Relaxed structures: Fm-3m BaS(100) on P63/mmc WS2(0001)

5 cells of BaS(100) on 12 of WS2(0001), with [001] along [11-20]; the film is strained by +3.1% and −0.8% in the plane and −0.1% along its normal. The learned potential PET-MAD placed the film on the substrate, for up to three pairs of terminations. DFT then relaxed up to 6 Å on each side of the interface, with the rest of the substrate held and the rest of the film rigid, and the same atoms of each slab alone.

The interface (30 Ba, 126 S and 48 W atoms), relaxed in r2SCAN+rVV10:
204
Lattice="6.3348 0 0 -3.1674 16.4583 0 0 0 56" pbc="T T F"
S 1.585 0.913 7.593
S 4.752 0.913 7.593
S 0.001 3.656 7.593
S 3.169 3.656 7.593
S 1.585 6.399 7.593
S 4.752 6.399 7.593
S 0.001 9.143 7.593
S 3.169 9.143 7.593
S -1.583 11.886 7.593
S 1.585 11.886 7.593
S 0.001 14.629 7.593
S 3.169 14.629 7.593
W 0 1.827 9.155
W 3.167 1.827 9.155
W 1.583 4.57 9.155
W 4.751 4.57 9.155
W 0 7.314 9.155
W 3.167 7.314 9.155
W -1.584 10.056 9.155
W 1.583 10.056 9.155
W 0 12.8 9.155
W 3.167 12.8 9.155
W -1.584 15.543 9.155
W 1.583 15.543 9.155
S 1.584 0.914 10.717
S 4.751 0.914 10.717
S 0 3.657 10.717
S 3.167 3.657 10.717
S 1.584 6.4 10.717
S 4.751 6.4 10.717
S 0 9.143 10.717
S 3.168 9.143 10.717
S -1.584 11.886 10.717
S 1.584 11.886 10.717
S 0 14.63 10.717
S 3.168 14.63 10.717
S 0 1.829 13.77
S 3.167 1.829 13.77
S 1.584 4.572 13.77
S 4.751 4.572 13.77
S 0 7.315 13.77
S 3.167 7.315 13.77
S -1.584 10.058 13.77
S 1.584 10.058 13.77
S 0 12.801 13.77
S 3.167 12.801 13.77
S -1.584 15.544 13.77
S 1.584 15.544 13.77
W 1.584 0.914 15.332
W 4.751 0.914 15.332
W 0 3.657 15.332
W 3.167 3.657 15.332
W 1.584 6.401 15.332
W 4.751 6.401 15.332
W 0 9.143 15.332
W 3.167 9.143 15.332
W -1.584 11.887 15.332
W 1.584 11.887 15.332
W 0 14.63 15.332
W 3.167 14.63 15.332
S 0 1.829 16.894
S 3.167 1.829 16.894
S 1.584 4.572 16.894
S 4.751 4.572 16.894
S 0 7.315 16.894
S 3.167 7.315 16.894
S -1.584 10.058 16.894
S 1.584 10.058 16.894
S 0 12.801 16.894
S 3.167 12.801 16.894
S -1.584 15.544 16.894
S 1.584 15.544 16.894
S 1.584 0.914 19.98
S 4.751 0.914 19.98
S 0 3.657 19.98
S 3.167 3.657 19.98
S 1.584 6.401 19.98
S 4.751 6.401 19.98
S 0 9.143 19.98
S 3.167 9.143 19.98
S -1.584 11.887 19.98
S 1.584 11.887 19.98
S 0 14.63 19.98
S 3.167 14.63 19.98
W 0 1.829 21.542
W 3.167 1.829 21.542
W 1.584 4.572 21.542
W 4.751 4.572 21.542
W 0 7.315 21.542
W 3.167 7.315 21.542
W -1.584 10.058 21.542
W 1.584 10.058 21.542
W 0 12.801 21.542
W 3.167 12.801 21.542
W -1.584 15.544 21.542
W 1.584 15.544 21.542
S 1.584 0.914 23.103
S 4.751 0.914 23.103
S 0 3.657 23.103
S 3.167 3.657 23.103
S 1.584 6.401 23.103
S 4.751 6.401 23.103
S 0 9.143 23.103
S 3.167 9.143 23.103
S -1.584 11.887 23.103
S 1.584 11.887 23.103
S 0 14.63 23.103
S 3.167 14.63 23.103
S 3.168 12.799 26.133
S 0 1.841 26.198
S 3.167 1.843 26.207
S 1.583 4.569 26.224
S 4.752 4.569 26.223
S 0 7.301 26.21
S 3.167 7.294 26.195
S -1.579 10.044 26.165
S 1.58 10.044 26.164
S 0 12.808 26.158
S -1.58 15.559 26.167
S 1.58 15.559 26.166
W 3.167 9.143 27.726
W -1.595 11.886 27.709
W 1.595 11.886 27.708
W 0.001 14.636 27.73
W 3.167 14.621 27.707
W 1.577 0.91 27.754
W 4.758 0.91 27.754
W 0 3.651 27.787
W 3.168 3.661 27.785
W 1.589 6.401 27.778
W 4.746 6.401 27.778
W 0.001 9.15 27.751
S 0 1.808 29.333
S 3.168 1.808 29.325
S 0 7.337 29.331
S 3.167 7.341 29.326
S -1.591 10.074 29.296
S 1.593 10.075 29.296
S 0 12.794 29.268
S 3.167 12.8 29.266
S -1.594 15.523 29.298
S 1.595 15.523 29.298
S 1.58 4.573 29.358
S 4.756 4.573 29.358
Ba 3.201 9.536 32.528
Ba 3.201 16.145 32.539
S 0.035 2.983 32.623
Ba 3.202 2.994 32.559
Ba 0.035 6.234 32.579
S 3.202 6.241 32.622
S 0.033 9.537 32.61
Ba 0.035 12.841 32.635
S 3.203 12.843 32.634
S 0.033 16.147 32.6
Ba 0.035 2.962 35.724
S 3.202 2.968 35.711
S 0.035 6.256 35.719
Ba 3.202 6.261 35.726
Ba 0.034 9.54 35.715
S 3.202 9.549 35.694
S 0.035 12.843 35.742
Ba 3.202 12.839 35.737
Ba 0.034 16.146 35.713
S 3.202 16.132 35.697
S 0.035 2.966 38.913
Ba 3.202 2.966 38.913
Ba 0.035 6.258 38.913
S 3.202 6.258 38.913
S 0.035 9.55 38.913
Ba 3.202 9.55 38.913
Ba 0.035 12.841 38.913
S 3.202 12.841 38.913
S 0.035 16.133 38.913
Ba 3.202 16.133 38.913
Ba 0.035 2.966 42.103
S 3.202 2.966 42.103
S 0.035 6.258 42.103
Ba 3.202 6.258 42.103
Ba 0.035 9.55 42.103
S 3.202 9.55 42.103
S 0.035 12.841 42.103
Ba 3.202 12.841 42.103
Ba 0.035 16.133 42.103
S 3.202 16.133 42.103
S 0.037 2.967 45.307
Ba 3.205 2.969 45.299
Ba 0.037 6.261 45.299
S 3.204 6.258 45.307
S 0.037 9.55 45.307
Ba 3.205 9.553 45.299
Ba 0.037 12.844 45.299
S 3.204 12.842 45.307
S 0.037 16.133 45.307
Ba 3.205 16.136 45.299
Ba 0.037 2.963 48.421
S 3.205 2.963 48.422
S 0.037 6.255 48.422
Ba 3.204 6.254 48.421
Ba 0.037 9.546 48.421
S 3.205 9.547 48.422
S 0.037 12.838 48.422
Ba 3.204 12.838 48.421
Ba 0.037 16.129 48.421
S 3.205 16.13 48.422

The strained slab of Fm-3m BaS(100) alone (30 Ba and 30 S atoms), relaxed in r2SCAN+rVV10:
60
Lattice="6.3348 0 0 -3.1674 16.4583 0 0 0 30.24" pbc="T T F"
S 0.037 2.969 7.209
Ba 3.204 2.965 7.208
Ba 0.036 6.252 7.205
S 3.207 6.258 7.209
Ba 3.206 9.547 7.206
S 0.038 9.551 7.206
Ba 0.037 12.837 7.203
S 3.206 12.838 7.206
S 0.038 16.132 7.206
Ba 3.206 16.132 7.203
Ba 0.036 2.966 10.33
S 3.204 2.97 10.324
S 0.036 6.262 10.322
Ba 3.204 6.259 10.329
Ba 0.036 9.545 10.328
S 3.204 9.552 10.323
S 0.037 12.845 10.322
Ba 3.205 12.841 10.328
Ba 0.036 16.128 10.327
S 3.203 16.135 10.323
S 0.036 2.967 13.528
Ba 3.203 2.967 13.528
Ba 0.036 6.259 13.528
S 3.203 6.259 13.528
S 0.036 9.551 13.528
Ba 3.203 9.551 13.528
Ba 0.036 12.842 13.528
S 3.203 12.842 13.528
S 0.036 16.134 13.528
Ba 3.203 16.134 13.528
Ba 0.036 2.967 16.717
S 3.203 2.967 16.717
S 0.036 6.259 16.717
Ba 3.203 6.259 16.717
Ba 0.036 9.551 16.717
S 3.203 9.551 16.717
S 0.036 12.842 16.717
Ba 3.203 12.842 16.717
Ba 0.036 16.134 16.717
S 3.203 16.134 16.717
S 0.038 2.967 19.921
Ba 3.206 2.97 19.914
Ba 0.039 6.262 19.914
S 3.205 6.259 19.921
S 0.038 9.551 19.921
Ba 3.206 9.553 19.914
Ba 0.039 12.845 19.914
S 3.205 12.842 19.921
S 0.038 16.134 19.921
Ba 3.206 16.137 19.914
Ba 0.038 2.963 23.036
S 3.206 2.964 23.037
S 0.039 6.256 23.037
Ba 3.205 6.255 23.036
Ba 0.038 9.547 23.036
S 3.206 9.548 23.037
S 0.039 12.839 23.037
Ba 3.206 12.838 23.036
Ba 0.038 16.13 23.036
S 3.206 16.131 23.037
